Relaxed structures: F-43m BN(110) on F-43m GaN(110)

3 cells of BN(110) on 2 of GaN(110), with [1-1-2] along [001]; the film is strained by +1.7% and +1.7% in the plane and −0.2% along its normal. The learned potential PET-MAD placed the film on the substrate, for up to three pairs of terminations. DFT then relaxed up to 6 Å on each side of the interface, with the rest of the substrate held and the rest of the film rigid, and the same atoms of each slab alone.

The strained slab of F-43m BN(110) alone (33 B and 33 N atoms), relaxed in r2SCAN+rVV10:
66
Lattice="0 4.4965 0 -6.359 0 0 0 0 25.92" pbc="T T F"
N -5.725 0.486 6.624
N -3.605 1.985 6.624
N -1.485 3.483 6.624
B -4.284 0.697 6.827
B -2.165 2.196 6.827
B -0.044 3.694 6.827
B -6.301 1.3 7.814
N -1.513 1.274 7.835
N -5.752 2.773 7.836
B -4.181 2.798 7.815
N -3.633 4.271 7.836
B -2.061 4.297 7.814
N -5.767 0.545 9.15
B -4.18 0.549 9.16
N -3.648 2.045 9.15
B -2.06 2.048 9.16
B -6.299 3.547 9.16
N -1.527 3.543 9.15
B -6.294 1.29 10.413
N -1.525 1.29 10.413
N -5.764 2.789 10.413
B -4.174 2.789 10.413
N -3.644 4.288 10.413
B -2.054 4.288 10.413
N -5.764 0.541 11.687
B -4.174 0.541 11.687
N -3.644 2.04 11.687
B -2.054 2.04 11.687
B -6.294 3.539 11.687
N -1.525 3.539 11.687
B -6.294 1.29 12.961
N -1.525 1.29 12.961
N -5.764 2.789 12.961
B -4.174 2.789 12.961
N -3.644 4.288 12.961
B -2.054 4.288 12.961
N -5.764 0.541 14.235
B -4.174 0.541 14.235
N -3.644 2.04 14.235
B -2.054 2.04 14.235
B -6.294 3.539 14.235
N -1.525 3.539 14.235
B -6.294 1.29 15.509
N -1.525 1.29 15.509
N -5.764 2.789 15.509
B -4.174 2.789 15.509
N -3.644 4.288 15.509
B -2.054 4.288 15.509
N -5.765 0.542 16.77
B -4.177 0.545 16.755
N -3.646 2.041 16.77
B -2.057 2.044 16.755
B -6.297 3.542 16.755
N -1.526 3.54 16.77
B -6.298 1.294 18.098
N -1.511 1.269 18.082
N -5.75 2.768 18.082
B -4.178 2.792 18.098
N -3.631 4.267 18.082
B -2.058 4.291 18.098
B -4.287 0.697 19.082
B -2.168 2.196 19.082
B -0.048 3.695 19.082
N -5.724 0.482 19.293
N -3.604 1.981 19.293
N -1.484 3.48 19.293
